Relaxed structures: P6/mmm NbB2(10-11) on Fm-3m MgO(100)

6 cells of NbB2(10-11) on 9 of MgO(100), with [2-1-1-3] along [011]; the film is strained by +1.8% and −2.4% in the plane and +0.1% along its normal. The learned potential PET-MAD placed the film on the substrate, for up to three pairs of terminations. DFT then relaxed up to 6 Å on each side of the interface, with the rest of the substrate held and the rest of the film rigid, and the same atoms of each slab alone.

The interface (72 B, 81 Mg, 36 Nb and 81 O atoms), relaxed in r2SCAN+rVV10:
270
Lattice="-8.8772 0 0 -2.9591 -8.8772 0 0 0 43.2" pbc="T T F"
O -10.359 -7.398 6.522
O -7.4 -7.398 6.522
O -4.441 -7.398 6.522
Mg -8.88 -5.918 6.538
Mg -5.921 -5.918 6.538
Mg -2.962 -5.918 6.538
O -7.4 -4.439 6.522
O -4.441 -4.439 6.522
O -1.482 -4.439 6.522
Mg -8.88 -2.959 6.538
Mg -5.921 -2.959 6.538
Mg -2.962 -2.959 6.538
O -7.4 -1.48 6.522
O -4.441 -1.48 6.522
O -1.482 -1.48 6.522
Mg -5.921 0 6.538
Mg -2.962 0 6.538
Mg -0.003 0 6.538
Mg -10.359 -7.398 8.626
Mg -7.4 -7.398 8.626
Mg -4.441 -7.398 8.626
O -8.88 -5.919 8.645
O -5.921 -5.919 8.645
O -2.962 -5.919 8.645
Mg -7.4 -4.439 8.626
Mg -4.441 -4.439 8.626
Mg -1.482 -4.439 8.626
O -8.88 -2.96 8.645
O -5.921 -2.96 8.645
O -2.962 -2.96 8.645
Mg -7.4 -1.48 8.626
Mg -4.441 -1.48 8.626
Mg -1.482 -1.48 8.626
O -5.921 -0.001 8.645
O -2.962 -0.001 8.645
O -0.003 -0.001 8.645
O -10.358 -7.398 10.738
O -7.4 -7.398 10.738
O -4.44 -7.398 10.738
Mg -8.879 -5.918 10.721
Mg -5.92 -5.918 10.721
Mg -2.961 -5.918 10.721
O -7.4 -4.439 10.738
O -4.44 -4.439 10.738
O -1.481 -4.439 10.738
Mg -8.879 -2.959 10.721
Mg -5.92 -2.959 10.721
Mg -2.961 -2.959 10.721
O -7.4 -1.48 10.738
O -4.44 -1.48 10.738
O -1.481 -1.48 10.738
Mg -5.92 0 10.721
Mg -2.961 0 10.721
Mg -0.002 0 10.721
Mg -10.357 -7.398 12.821
Mg -7.398 -7.398 12.821
Mg -4.439 -7.398 12.821
O -8.877 -5.918 12.821
O -5.918 -5.918 12.821
O -2.959 -5.918 12.821
Mg -7.398 -4.439 12.821
Mg -4.439 -4.439 12.821
Mg -1.48 -4.439 12.821
O -8.877 -2.959 12.821
O -5.918 -2.959 12.821
O -2.959 -2.959 12.821
Mg -7.398 -1.48 12.821
Mg -4.439 -1.48 12.821
Mg -1.48 -1.48 12.821
O -5.918 0 12.821
O -2.959 0 12.821
O 0 0 12.821
O -10.357 -7.398 14.913
O -7.398 -7.398 14.913
O -4.439 -7.398 14.913
Mg -8.877 -5.918 14.913
Mg -5.918 -5.918 14.913
Mg -2.959 -5.918 14.913
O -7.398 -4.439 14.913
O -4.439 -4.439 14.913
O -1.48 -4.439 14.913
Mg -8.877 -2.959 14.913
Mg -5.918 -2.959 14.913
Mg -2.959 -2.959 14.913
O -7.398 -1.48 14.913
O -4.439 -1.48 14.913
O -1.48 -1.48 14.913
Mg -5.918 0 14.913
Mg -2.959 0 14.913
Mg 0 0 14.913
Mg -10.357 -7.398 17.006
Mg -7.398 -7.398 17.006
Mg -4.439 -7.398 17.006
O -8.877 -5.918 17.006
O -5.918 -5.918 17.006
O -2.959 -5.918 17.006
Mg -7.398 -4.439 17.006
Mg -4.439 -4.439 17.006
Mg -1.48 -4.439 17.006
O -8.877 -2.959 17.006
O -5.918 -2.959 17.006
O -2.959 -2.959 17.006
Mg -7.398 -1.48 17.006
Mg -4.439 -1.48 17.006
Mg -1.48 -1.48 17.006
O -5.918 0 17.006
O -2.959 0 17.006
O 0 0 17.006
Mg -5.913 -8.872 19.104
O -10.362 -7.401 19.103
O -7.393 -7.393 19.101
O -4.438 -7.397 19.11
Mg -8.874 -5.915 19.099
Mg -5.916 -5.913 19.112
Mg -2.964 -5.922 19.106
O -7.394 -4.435 19.11
O -4.443 -4.442 19.108
O -1.478 -4.437 19.097
Mg -8.873 -2.952 19.109
Mg -5.922 -2.966 19.111
Mg -2.96 -2.959 19.097
O -7.4 -1.482 19.11
O -4.442 -1.481 19.098
O -1.474 -1.475 19.107
Mg -5.922 -0.002 19.099
Mg -0.001 -0.002 19.112
O -5.899 -8.848 21.193
Mg -10.354 -7.407 21.198
Mg -7.399 -7.386 21.188
Mg -4.437 -7.395 21.22
O -8.866 -5.899 21.165
O -2.979 -5.946 21.207
Mg -7.402 -4.43 21.226
Mg -4.432 -4.449 21.224
Mg -1.481 -4.435 21.171
O -5.936 -2.985 21.246
O -2.963 -2.96 21.157
O -8.857 -2.93 21.233
Mg -7.393 -1.485 21.224
Mg -4.44 -1.485 21.173
Mg -1.485 -1.467 21.217
O -5.933 -0.019 21.17
O -5.907 -5.902 21.259
O -0.005 -0.008 21.263
O -10.31 -7.409 23.245
O -7.433 -7.376 23.213
O -1.491 -4.425 23.162
Mg -2.958 -2.957 23.235
O -4.428 -1.479 23.169
Mg -5.975 -8.861 23.299
Mg -8.913 -5.903 23.252
Mg -2.891 -5.93 23.33
O -1.548 -1.459 23.334
Mg -5.872 -0.011 23.259
Mg -5.95 -5.923 23.412
O -4.361 -4.452 23.382
Mg -8.935 -2.955 23.364
Mg -5.865 -2.966 23.396
Mg -8.863 -0.005 23.425
O -4.446 -7.394 23.54
O -7.465 -4.428 23.476
O -7.337 -1.483 23.506
B -6.75 -8.274 25.748
B -10.203 -5.305 25.711
B -4.779 -2.337 25.744
B -11.193 -8.259 25.8
B -5.767 -5.312 25.82
B -9.216 -2.358 25.799
Nb -4.572 -7.435 26.006
Nb -8.003 -4.48 26.037
Nb -7.061 -1.507 26.018
Nb -9.025 -7.424 26.114
B -2.389 -6.566 26.131
Nb -3.619 -4.463 26.069
B -1.402 -3.627 26.137
Nb -2.581 -1.513 26.096
B -4.858 -0.655 26.12
B -6.821 -6.59 26.163
B -5.836 -3.61 26.158
B -0.406 -0.662 26.174
B -7.869 -6.2 27.736
B -3.433 -6.203 27.715
B -6.884 -3.236 27.719
B -2.445 -3.25 27.728
B -5.898 -0.293 27.722
B -1.457 -0.276 27.734
Nb -11.092 -8.324 28.112
Nb -6.646 -8.326 28.106
Nb -10.104 -5.359 28.101
Nb -5.662 -5.371 28.112
Nb -9.111 -2.415 28.109
Nb -4.682 -2.401 28.104
B -8.893 -7.48 28.439
B -4.457 -7.477 28.417
B -7.908 -4.518 28.421
B -3.47 -4.521 28.43
B -6.923 -1.561 28.42
B -2.482 -1.561 28.434
B -9.954 -7.082 29.826
B -5.513 -7.087 29.826
B -8.966 -4.128 29.827
B -4.528 -4.125 29.823
B -7.979 -1.169 29.824
B -3.542 -1.167 29.828
Nb -7.751 -6.253 30.197
Nb -3.315 -6.255 30.185
Nb -6.767 -3.298 30.186
Nb -2.327 -3.294 30.195
Nb -5.779 -0.336 30.19
Nb -1.341 -0.338 30.194
B -10.973 -8.365 30.535
B -6.534 -8.365 30.535
B -9.986 -5.405 30.535
B -5.548 -5.405 30.535
B -9 -2.446 30.535
B -4.561 -2.446 30.535
B -7.576 -7.978 31.925
B -3.137 -7.978 31.925
B -6.589 -5.019 31.925
B -2.151 -5.019 31.925
B -5.603 -2.059 31.925
B -1.164 -2.059 31.925
Nb -9.8 -7.136 32.272
Nb -5.361 -7.136 32.272
Nb -8.814 -4.177 32.272
Nb -4.375 -4.177 32.272
Nb -7.827 -1.218 32.272
Nb -3.389 -1.218 32.272
B -7.591 -6.301 32.623
B -3.153 -6.301 32.623
B -6.605 -3.342 32.623
B -2.167 -3.342 32.623
B -5.619 -0.383 32.623
B -1.18 -0.383 32.623
B -9.629 -8.864 34.017
B -5.19 -8.864 34.017
B -8.643 -5.905 34.017
B -4.204 -5.905 34.017
B -7.656 -2.946 34.017
B -3.218 -2.946 34.017
Nb -7.421 -8.023 34.346
Nb -2.982 -8.023 34.346
Nb -6.435 -5.064 34.346
Nb -1.996 -5.064 34.346
Nb -5.448 -2.104 34.346
Nb -1.01 -2.104 34.346
B -9.669 -7.18 34.71
B -5.23 -7.18 34.71
B -8.682 -4.221 34.71
B -4.244 -4.221 34.71
B -7.696 -1.262 34.71
B -3.258 -1.262 34.71
B -10.691 -6.799 36.339
B -6.252 -6.799 36.339
Nb -8.492 -5.949 36.347
Nb -4.053 -5.949 36.347
B -9.704 -3.84 36.339
B -5.265 -3.84 36.339
Nb -7.505 -2.99 36.347
Nb -3.067 -2.99 36.347
B -8.718 -0.881 36.339
B -4.279 -0.881 36.339
Nb -6.519 -0.031 36.347
Nb -2.08 -0.031 36.347
B -7.327 -8.066 36.745
B -2.888 -8.066 36.745
B -6.34 -5.107 36.745
B -1.902 -5.107 36.745
B -5.354 -2.148 36.745
B -0.915 -2.148 36.745

The strained slab of P6/mmm NbB2(10-11) alone (72 B and 36 Nb atoms), relaxed in r2SCAN+rVV10:
108
Lattice="-8.8772 0 0 -2.9591 -8.8772 0 0 0 25.6" pbc="T T F"
B -11.163 -8.263 7.28
B -6.724 -8.263 7.281
B -10.177 -5.304 7.28
B -5.738 -5.304 7.28
B -9.19 -2.345 7.28
B -4.752 -2.345 7.28
B -6.793 -6.58 7.632
B -2.355 -6.58 7.632
B -5.807 -3.621 7.632
B -1.368 -3.621 7.632
B -4.821 -0.662 7.633
B -0.382 -0.662 7.632
Nb -8.986 -7.435 7.688
Nb -4.547 -7.435 7.688
Nb -7.999 -4.476 7.688
Nb -3.561 -4.476 7.688
Nb -7.013 -1.517 7.688
Nb -2.574 -1.517 7.688
B -7.827 -6.2 9.312
B -3.389 -6.2 9.312
B -6.841 -3.241 9.312
B -2.402 -3.241 9.312
B -5.855 -0.282 9.312
B -1.416 -0.282 9.312
Nb -11.059 -8.311 9.688
Nb -6.621 -8.311 9.688
Nb -10.073 -5.352 9.688
Nb -5.634 -5.352 9.688
Nb -9.087 -2.393 9.688
Nb -4.648 -2.393 9.688
B -8.859 -7.471 10.004
B -4.42 -7.471 10.004
B -7.872 -4.512 10.004
B -3.434 -4.512 10.004
B -6.886 -1.553 10.004
B -2.447 -1.553 10.004
B -9.922 -7.078 11.399
B -5.484 -7.078 11.399
B -8.936 -4.119 11.399
B -4.497 -4.119 11.399
B -7.949 -1.16 11.399
B -3.511 -1.16 11.399
Nb -7.721 -6.242 11.768
Nb -3.282 -6.242 11.768
Nb -6.734 -3.283 11.768
Nb -2.296 -3.283 11.768
Nb -5.748 -0.324 11.768
Nb -1.309 -0.324 11.768
B -10.942 -8.357 12.106
B -6.503 -8.357 12.106
B -9.955 -5.397 12.106
B -5.517 -5.397 12.106
B -8.969 -2.438 12.106
B -4.53 -2.438 12.106
B -7.544 -7.97 13.496
B -3.106 -7.97 13.496
B -6.558 -5.011 13.496
B -2.119 -5.011 13.496
B -5.572 -2.051 13.496
B -1.133 -2.051 13.496
Nb -9.769 -7.128 13.843
Nb -5.33 -7.128 13.843
Nb -8.782 -4.169 13.843
Nb -4.344 -4.169 13.843
Nb -7.796 -1.21 13.843
Nb -3.357 -1.21 13.843
B -7.56 -6.293 14.194
B -3.122 -6.293 14.194
B -6.574 -3.334 14.194
B -2.135 -3.334 14.194
B -5.588 -0.375 14.194
B -1.149 -0.375 14.194
B -9.598 -8.857 15.588
B -5.159 -8.857 15.588
B -8.611 -5.897 15.588
B -4.173 -5.897 15.588
B -7.625 -2.938 15.588
B -3.186 -2.938 15.588
Nb -7.39 -8.015 15.917
Nb -2.951 -8.015 15.917
Nb -6.404 -5.056 15.917
Nb -1.965 -5.056 15.917
Nb -5.417 -2.096 15.917
Nb -0.979 -2.096 15.917
B -9.638 -7.172 16.281
B -5.199 -7.172 16.281
B -8.651 -4.213 16.281
B -4.213 -4.213 16.281
B -7.665 -1.254 16.281
B -3.226 -1.254 16.281
B -10.659 -6.791 17.911
B -6.221 -6.791 17.911
Nb -8.46 -5.941 17.918
Nb -4.022 -5.941 17.918
B -9.673 -3.832 17.911
B -5.234 -3.832 17.911
Nb -7.474 -2.982 17.918
Nb -3.035 -2.982 17.918
B -8.687 -0.873 17.911
B -4.248 -0.873 17.911
Nb -6.488 -0.023 17.918
Nb -2.049 -0.023 17.918
B -7.296 -8.058 18.317
B -2.857 -8.058 18.317
B -6.309 -5.099 18.317
B -1.871 -5.099 18.317
B -5.323 -2.14 18.317
B -0.884 -2.14 18.317
